Relaxed structures from a DFT study of TiCl2 adsorbed on Si-terminated TiSi(210) (axes b < c < a)

They can include metastable forms and reference structures, such as a clean host or a free molecule. Learned potentials proposed many of the starting structures, and made any amorphous part.

A slab (Cl2Si32Ti33), relaxed in rev-vdW-DF2 with the first 36 atoms held:
67
Lattice="10.9641 0 0 -4.5495 8.8918 0 0 0 25" pbc="T T F"
Si -0.157 1.901 6
Si 4.657 3.206 6
Si -2.432 6.347 6
Si 2.382 7.652 6
Ti 2.087 3.151 6.142
Ti 6.984 4.295 6.142
Ti -0.188 7.597 6.142
Ti 4.709 8.741 6.142
Ti 1.447 0.019 6.636
Ti 6.344 1.162 6.636
Ti -0.828 4.465 6.636
Ti 4.069 5.608 6.636
Si 3.774 1.107 6.778
Si 8.588 2.413 6.778
Si 1.499 5.553 6.778
Si 6.313 6.859 6.778
Si 8.401 0.67 8.426
Si 2.251 1.975 8.426
Si 6.126 5.116 8.426
Si -0.024 6.421 8.426
Ti -0.319 1.92 8.568
Ti 4.578 3.064 8.568
Ti -2.594 6.366 8.568
Ti 2.303 7.51 8.568
Ti 7.73 3.234 9.062
Ti 1.663 4.377 9.062
Ti 5.455 7.68 9.062
Ti -0.612 8.823 9.062
Si 6.182 1.181 9.204
Si -0.907 4.322 9.204
Si 3.907 5.627 9.204
Si -3.182 8.768 9.204
Si -0.155 0.744 10.852
Si 3.72 3.885 10.852
Si -2.43 5.19 10.852
Si 1.445 8.331 10.852
Ti 8.239 0.661 11.026
Ti 2.17 1.827 11.035
Ti 5.957 5.166 11.007
Ti -0.105 6.272 11.033
Ti 5.319 1.99 11.507
Ti -0.73 3.138 11.502
Ti 3.051 6.457 11.501
Ti -3.028 7.591 11.507
Si 7.661 3.088 11.611
Si 1.519 4.359 11.611
Si -0.764 8.794 11.622
Si 5.354 7.578 11.694
Si 6.118 3.926 13.222
Ti -0.202 0.656 13.362
Ti 3.563 3.952 13.366
Ti -2.549 5.06 13.383
Ti 1.298 8.393 13.36
Si 1.314 2.738 13.506
Si -0.985 7.17 13.509
Si 3.904 8.396 13.55
Ti 2.912 0.816 13.762
Ti 0.657 5.28 13.753
Ti 7.838 1.969 13.901
Ti 5.597 6.289 13.943
Si 5.189 1.908 14.235
Si -0.91 3.219 14.158
Si 2.905 6.331 14.154
Si -3.212 7.652 14.174
Ti 6.477 3.812 15.613
Cl 5.552 5.783 16.423
Cl 7.818 2.128 16.456

A slab (Cl2Si32Ti33, net moment 0.4 μB), relaxed in rev-vdW-DF2 with the first 36 atoms held:
67
Lattice="10.9641 0 0 -4.5495 8.8918 0 0 0 25" pbc="T T F"
Si -0.157 1.901 6
Si 4.657 3.206 6
Si -2.432 6.347 6
Si 2.382 7.652 6
Ti 2.087 3.151 6.142
Ti 6.984 4.295 6.142
Ti -0.188 7.597 6.142
Ti 4.709 8.741 6.142
Ti 1.447 0.019 6.636
Ti 6.344 1.162 6.636
Ti -0.828 4.465 6.636
Ti 4.069 5.608 6.636
Si 3.774 1.107 6.778
Si 8.588 2.413 6.778
Si 1.499 5.553 6.778
Si 6.313 6.859 6.778
Si 8.401 0.67 8.426
Si 2.251 1.975 8.426
Si 6.126 5.116 8.426
Si -0.024 6.421 8.426
Ti -0.319 1.92 8.568
Ti 4.578 3.064 8.568
Ti -2.594 6.366 8.568
Ti 2.303 7.51 8.568
Ti 7.73 3.234 9.062
Ti 1.663 4.377 9.062
Ti 5.455 7.68 9.062
Ti -0.612 8.823 9.062
Si 6.182 1.181 9.204
Si -0.907 4.322 9.204
Si 3.907 5.627 9.204
Si -3.182 8.768 9.204
Si -0.155 0.744 10.852
Si 3.72 3.885 10.852
Si -2.43 5.19 10.852
Si 1.445 8.331 10.852
Ti 8.23 0.697 11.026
Ti 2.164 1.829 11.032
Ti 5.963 5.137 11.044
Ti -0.103 6.271 11.037
Ti 5.327 2.018 11.477
Ti -0.732 3.138 11.514
Ti 3.05 6.439 11.526
Ti -3.023 7.591 11.498
Si 1.523 4.35 11.639
Si 5.352 7.58 11.618
Si 7.646 3.121 11.673
Si -0.772 8.822 11.657
Ti 1.321 8.371 13.288
Ti -0.182 0.616 13.353
Ti 3.602 3.982 13.356
Ti -2.445 5.081 13.359
Si 1.364 2.7 13.545
Si 6.225 3.982 13.512
Si -0.949 7.152 13.484
Si 3.919 8.38 13.462
Ti 0.694 5.28 13.799
Ti 5.585 6.375 13.777
Ti 3.007 0.763 13.988
Ti 7.866 1.894 13.963
Si 5.229 1.931 14.054
Si -0.882 3.187 14.181
Si 2.971 6.344 14.238
Si -3.202 7.587 14.162
Ti 5.747 0.181 15.714
Cl 7.732 1.205 16.4
Cl 3.532 0.189 16.457

A slab (Cl2Si32Ti33, net moment 0.7 μB), relaxed in rev-vdW-DF2 with the first 36 atoms held:
67
Lattice="10.9641 0 0 -4.5495 8.8918 0 0 0 25" pbc="T T F"
Si -0.157 1.901 6
Si 4.657 3.206 6
Si -2.432 6.347 6
Si 2.382 7.652 6
Ti 2.087 3.151 6.142
Ti 6.984 4.295 6.142
Ti -0.188 7.597 6.142
Ti 4.709 8.741 6.142
Ti 1.447 0.019 6.636
Ti 6.344 1.162 6.636
Ti -0.828 4.465 6.636
Ti 4.069 5.608 6.636
Si 3.774 1.107 6.778
Si 8.588 2.413 6.778
Si 1.499 5.553 6.778
Si 6.313 6.859 6.778
Si 8.401 0.67 8.426
Si 2.251 1.975 8.426
Si 6.126 5.116 8.426
Si -0.024 6.421 8.426
Ti -0.319 1.92 8.568
Ti 4.578 3.064 8.568
Ti -2.594 6.366 8.568
Ti 2.303 7.51 8.568
Ti 7.73 3.234 9.062
Ti 1.663 4.377 9.062
Ti 5.455 7.68 9.062
Ti -0.612 8.823 9.062
Si 6.182 1.181 9.204
Si -0.907 4.322 9.204
Si 3.907 5.627 9.204
Si -3.182 8.768 9.204
Si -0.155 0.744 10.852
Si 3.72 3.885 10.852
Si -2.43 5.19 10.852
Si 1.445 8.331 10.852
Ti 2.174 1.818 11.027
Ti 5.952 5.14 11.03
Ti -0.106 6.274 11.043
Ti 8.236 0.684 11.056
Ti 5.33 2.005 11.541
Ti -0.749 3.142 11.502
Ti 3.054 6.448 11.528
Ti -3.009 7.593 11.508
Si 7.637 3.129 11.619
Si 1.503 4.359 11.615
Si -0.746 8.802 11.644
Si 5.364 7.567 11.677
Ti 3.586 3.907 13.26
Ti -2.465 5.075 13.349
Ti -0.2 0.637 13.358
Si 6.189 3.929 13.449
Ti 1.325 8.393 13.382
Si 1.305 2.718 13.477
Si -0.935 7.169 13.535
Si 3.925 8.373 13.55
Ti 2.962 0.852 13.803
Ti 7.875 1.921 13.782
Ti 0.693 5.249 13.809
Ti 5.632 6.352 13.951
Si -0.919 3.176 14.19
Si 2.971 6.268 14.205
Si -3.159 7.669 14.172
Si 5.25 1.91 14.287
Ti 4.022 4.264 15.7
Cl 5.734 5.707 16.374
Cl 2.433 3.466 17.053

A slab (Cl2Si32Ti33), relaxed in rev-vdW-DF2 with the first 36 atoms held:
67
Lattice="10.9641 0 0 -4.5495 8.8918 0 0 0 25" pbc="T T F"
Si -0.157 1.901 6
Si 4.657 3.206 6
Si -2.432 6.347 6
Si 2.382 7.652 6
Ti 2.087 3.151 6.142
Ti 6.984 4.295 6.142
Ti -0.188 7.597 6.142
Ti 4.709 8.741 6.142
Ti 1.447 0.019 6.636
Ti 6.344 1.162 6.636
Ti -0.828 4.465 6.636
Ti 4.069 5.608 6.636
Si 3.774 1.107 6.778
Si 8.588 2.413 6.778
Si 1.499 5.553 6.778
Si 6.313 6.859 6.778
Si 8.401 0.67 8.426
Si 2.251 1.975 8.426
Si 6.126 5.116 8.426
Si -0.024 6.421 8.426
Ti -0.319 1.92 8.568
Ti 4.578 3.064 8.568
Ti -2.594 6.366 8.568
Ti 2.303 7.51 8.568
Ti 7.73 3.234 9.062
Ti 1.663 4.377 9.062
Ti 5.455 7.68 9.062
Ti -0.612 8.823 9.062
Si 6.182 1.181 9.204
Si -0.907 4.322 9.204
Si 3.907 5.627 9.204
Si -3.182 8.768 9.204
Si -0.155 0.744 10.852
Si 3.72 3.885 10.852
Si -2.43 5.19 10.852
Si 1.445 8.331 10.852
Ti 8.239 0.661 11.026
Ti 2.17 1.827 11.035
Ti 5.957 5.166 11.007
Ti -0.105 6.272 11.033
Ti 5.319 1.99 11.507
Ti -0.73 3.139 11.502
Ti 3.051 6.457 11.501
Ti -3.027 7.591 11.507
Si 7.661 3.088 11.61
Si 1.519 4.359 11.611
Si -0.764 8.794 11.623
Si 5.354 7.578 11.694
Si 6.118 3.925 13.221
Ti -0.202 0.656 13.362
Ti 3.564 3.952 13.366
Ti -2.549 5.06 13.383
Ti 1.299 8.393 13.36
Si 1.314 2.738 13.506
Si -0.984 7.171 13.509
Si 3.904 8.396 13.551
Ti 2.912 0.816 13.762
Ti 0.657 5.28 13.753
Ti 7.838 1.969 13.9
Ti 5.597 6.288 13.943
Si 5.19 1.908 14.235
Si -0.91 3.219 14.158
Si 2.905 6.331 14.154
Si -3.212 7.653 14.174
Ti 6.476 3.814 15.612
Cl 5.554 5.788 16.42
Cl 7.818 2.134 16.457

A slab (Cl2Si32Ti33, net moment 0.5 μB), relaxed in rev-vdW-DF2 with the first 36 atoms held:
67
Lattice="10.9641 0 0 -4.5495 8.8918 0 0 0 25" pbc="T T F"
Si -0.157 1.901 6
Si 4.657 3.206 6
Si -2.432 6.347 6
Si 2.382 7.652 6
Ti 2.087 3.151 6.142
Ti 6.984 4.295 6.142
Ti -0.188 7.597 6.142
Ti 4.709 8.741 6.142
Ti 1.447 0.019 6.636
Ti 6.344 1.162 6.636
Ti -0.828 4.465 6.636
Ti 4.069 5.608 6.636
Si 3.774 1.107 6.778
Si 8.588 2.413 6.778
Si 1.499 5.553 6.778
Si 6.313 6.859 6.778
Si 8.401 0.67 8.426
Si 2.251 1.975 8.426
Si 6.126 5.116 8.426
Si -0.024 6.421 8.426
Ti -0.319 1.92 8.568
Ti 4.578 3.064 8.568
Ti -2.594 6.366 8.568
Ti 2.303 7.51 8.568
Ti 7.73 3.234 9.062
Ti 1.663 4.377 9.062
Ti 5.455 7.68 9.062
Ti -0.612 8.823 9.062
Si 6.182 1.181 9.204
Si -0.907 4.322 9.204
Si 3.907 5.627 9.204
Si -3.182 8.768 9.204
Si -0.155 0.744 10.852
Si 3.72 3.885 10.852
Si -2.43 5.19 10.852
Si 1.445 8.331 10.852
Ti 8.231 0.696 11.021
Ti 2.167 1.826 11.03
Ti 5.964 5.121 11.052
Ti -0.111 6.291 11.056
Ti 5.339 2.008 11.525
Ti -0.727 3.153 11.513
Ti 3.047 6.45 11.499
Ti -3.011 7.591 11.522
Si 1.526 4.377 11.607
Si 5.354 7.556 11.605
Si 7.653 3.116 11.698
Si -0.762 8.829 11.697
Ti -0.213 0.646 13.241
Ti 3.61 3.931 13.349
Si 1.32 2.755 13.43
Ti -2.482 5.1 13.374
Ti 1.33 8.363 13.362
Si 3.904 8.356 13.428
Si 6.205 3.91 13.554
Si -0.967 7.2 13.572
Ti 0.702 5.308 13.762
Ti 5.593 6.353 13.777
Ti 2.896 0.863 13.991
Ti 7.95 1.876 13.989
Si 5.262 1.835 14.206
Si -0.854 3.252 14.219
Si 2.987 6.304 14.196
Si -3.252 7.642 14.194
Ti -0.095 1.069 15.633
Cl 8.646 1.137 16.418
Cl 2.135 1.306 16.404
